Relaxed point defects in HgSn7S8 (Pmc21)

Each is one defect in a periodic cell, named by the atoms that it adds and removes. Nearby atoms may have rearranged, and its site needn't be the most stable one. Unless it was free, the lattice is the bulk crystal's, which may come from another functional.

One interstitial H atom (HHg4S32Sn28, charge +1), loosely relaxed in r2SCAN+rVV10:
65
Lattice="7.9349 9.0329 0 7.9349 -9.0329 0 7.9349 0 -11.1052" pbc="T T T"
H 22.104 0.978 -10.871
Sn 11.942 -4.968 -9.887
Sn 15.838 -4.955 -9.854
Sn 19.781 -0.711 -9.852
Sn 11.888 4.074 -9.859
Sn 15.881 4.058 -9.867
Sn 11.868 -0.546 -9.849
S 21.731 1.071 -9.584
S 18.082 1.246 -9.551
S 10.058 1.318 -9.551
S 13.7 1.291 -9.574
S 9.906 -3.296 -9.483
S 17.82 -3.267 -9.501
S 13.897 -3.238 -9.509
Hg 15.881 0.126 -9.457
S 13.921 5.759 -9.487
Hg 8.096 -0.084 -9.051
S 15.894 -5.461 -7.259
S 19.865 -1.064 -7.283
S 11.872 -1.049 -7.28
S 15.901 3.428 -7.315
S 11.962 -5.56 -7.22
S 15.862 -1.08 -7.164
S 11.909 3.533 -7.226
Sn 9.987 -2.858 -6.874
Sn 13.879 -2.73 -6.898
Sn 17.835 -2.739 -6.896
S 7.935 -1.259 -6.932
Sn 17.947 1.73 -6.926
Sn 13.851 1.777 -6.927
Sn 9.966 1.855 -6.877
Sn 13.821 6.174 -6.887
Sn 13.934 -7.003 -6.367
Sn 7.951 -4.068 -4.351
Sn 11.858 -4.054 -4.32
Sn 11.889 0.581 -4.293
Sn 7.971 5.024 -4.328
Sn 11.845 5.005 -4.327
Sn 3.929 0.539 -4.245
S 13.878 3.292 -4.052
S 9.888 -5.796 -3.959
S 10.096 -1.279 -3.965
S 13.696 -1.276 -4.011
S 6.002 3.276 -4.001
S 9.867 3.262 -3.959
S 10.044 7.779 -3.973
S 5.732 -1.308 -3.949
Hg 7.907 -0.139 -3.839
Hg 15.827 -0.023 -3.787
S 7.91 -3.475 -1.774
S 7.901 5.556 -1.76
S 11.903 -3.526 -1.689
S 3.926 1.072 -1.711
S 11.923 1.128 -1.742
S 11.859 5.552 -1.659
S 7.944 1.099 -1.573
S 15.806 1.259 -1.608
Sn 13.835 2.971 -1.501
Sn 9.941 -1.805 -1.352
Sn 13.83 -1.793 -1.379
Sn 9.904 -6.19 -1.347
Sn 5.89 -1.778 -1.315
Sn 5.942 2.702 -1.27
Sn 9.918 2.78 -1.345
Sn 9.901 7.261 -1.32

One interstitial H atom (HHg4S32Sn28, charge -1), loosely relaxed in r2SCAN+rVV10:
65
Lattice="7.9349 9.0329 0 7.9349 -9.0329 0 7.9349 0 -11.1052" pbc="T T T"
Sn 15.87 -5.016 -9.868
Sn 11.896 -5.018 -9.816
Sn 11.886 -0.549 -9.786
Sn 19.854 -0.548 -9.788
Sn 11.909 4.01 -9.816
Sn 15.868 4.048 -9.806
S 13.769 -7.778 -9.462
S 13.897 -3.321 -9.514
S 17.844 -3.323 -9.516
Hg 15.871 0.228 -9.503
S 10.037 1.255 -9.46
S 9.893 -3.31 -9.414
S 13.656 1.322 -9.447
S 18.086 1.323 -9.449
S 13.909 5.72 -9.412
Hg 7.936 -0.08 -9.104
S 15.868 -1.245 -7.374
S 15.871 -5.543 -7.277
S 11.954 -5.48 -7.19
S 11.896 -1.115 -7.222
S 19.842 -1.115 -7.223
S 15.871 3.47 -7.235
S 11.852 3.552 -7.19
Sn 13.892 -2.848 -6.929
Sn 17.845 -2.847 -6.931
S 7.933 -1.246 -6.929
Sn 13.848 -7.198 -6.812
Sn 9.97 -2.879 -6.813
Sn 9.959 1.834 -6.807
Sn 13.83 6.154 -6.811
Sn 13.875 1.809 -6.733
Sn 17.866 1.808 -6.734
Hg 15.87 0.539 -4.758
Sn 7.935 -4.038 -4.265
Sn 7.935 5.119 -4.256
Sn 11.994 -3.876 -4.232
Sn 3.89 0.442 -4.248
Sn 11.98 0.444 -4.248
Sn 11.81 5.16 -4.229
S 9.965 -5.672 -3.922
S 5.793 -1.302 -3.877
S 10.078 -1.302 -3.88
S 13.782 -1.337 -3.868
S 5.997 3.363 -3.9
S 9.875 3.364 -3.898
S 13.84 3.362 -3.924
S 10.021 7.696 -3.869
Hg 7.935 -0.057 -3.729
S 7.936 -3.482 -1.688
S 3.988 1.119 -1.704
S 11.884 1.12 -1.705
S 15.871 1.148 -1.72
S 7.936 5.602 -1.676
S 11.904 -3.459 -1.581
S 11.901 5.577 -1.579
S 7.936 1.219 -1.533
Sn 10.005 -6.155 -1.383
Sn 13.803 2.881 -1.386
Sn 13.903 -1.686 -1.344
Sn 5.936 2.87 -1.322
Sn 9.935 2.87 -1.319
Sn 9.9 7.352 -1.346
Sn 5.925 -1.785 -1.226
Sn 9.947 -1.786 -1.229
H 7.933 -7.957 -0.349

One interstitial H atom (HHg4S32Sn28, atomic moments summing to 0.7 μB), relaxed in r2SCAN+rVV10:
65
Lattice="7.9349 9.0329 0 7.9349 -9.0329 0 7.9349 0 -11.1052" pbc="T T T"
Sn 15.87 -5.024 -9.855
Sn 11.87 -5.012 -9.823
Sn 11.874 -0.569 -9.767
Sn 19.864 -0.572 -9.766
Sn 11.936 4.02 -9.823
Sn 15.87 4.095 -9.84
S 13.758 -7.771 -9.458
S 13.878 -3.346 -9.493
S 17.862 -3.346 -9.495
Hg 15.869 0.248 -9.525
S 10.045 1.263 -9.459
S 9.894 -3.278 -9.409
S 13.657 1.305 -9.394
S 18.082 1.303 -9.394
S 13.91 5.754 -9.409
Hg 7.934 -0.058 -9.115
S 15.87 -1.327 -7.402
S 15.87 -5.557 -7.268
S 15.871 3.519 -7.251
S 11.921 -5.496 -7.169
S 11.913 -1.112 -7.21
S 19.825 -1.115 -7.209
S 11.885 3.536 -7.169
Sn 13.87 -2.889 -6.913
Sn 17.868 -2.893 -6.915
S 7.935 -1.21 -6.922
Sn 13.843 -7.224 -6.809
Sn 9.964 -2.848 -6.801
Sn 9.961 1.808 -6.81
Sn 13.887 1.85 -6.753
Sn 17.855 1.85 -6.754
Sn 13.841 6.185 -6.801
Hg 15.871 0.242 -4.941
Sn 7.938 5.057 -4.275
Sn 7.936 -4.005 -4.245
Sn 11.964 -3.932 -4.237
Sn 3.892 0.512 -4.247
Sn 11.979 0.513 -4.247
Sn 11.841 5.101 -4.237
S 9.931 -5.687 -3.906
S 5.759 -1.27 -3.875
S 10.111 -1.268 -3.876
S 13.817 -1.256 -3.899
S 5.988 3.326 -3.898
S 9.883 3.324 -3.897
S 13.875 3.348 -3.905
S 9.989 7.776 -3.897
Hg 7.934 -0.089 -3.745
S 7.935 -3.442 -1.681
S 3.97 1.125 -1.692
S 11.9 1.126 -1.691
S 15.869 1.201 -1.716
S 7.936 5.595 -1.7
S 11.939 -3.427 -1.601
S 11.867 5.605 -1.601
S 7.934 1.181 -1.51
Sn 13.934 -1.664 -1.352
Sn 10.007 -6.13 -1.345
Sn 9.922 2.849 -1.319
Sn 5.946 2.851 -1.321
Sn 13.797 2.907 -1.345
Sn 9.874 7.368 -1.35
Sn 5.903 -1.755 -1.229
Sn 9.968 -1.754 -1.231
H 7.934 -7.986 -0.37
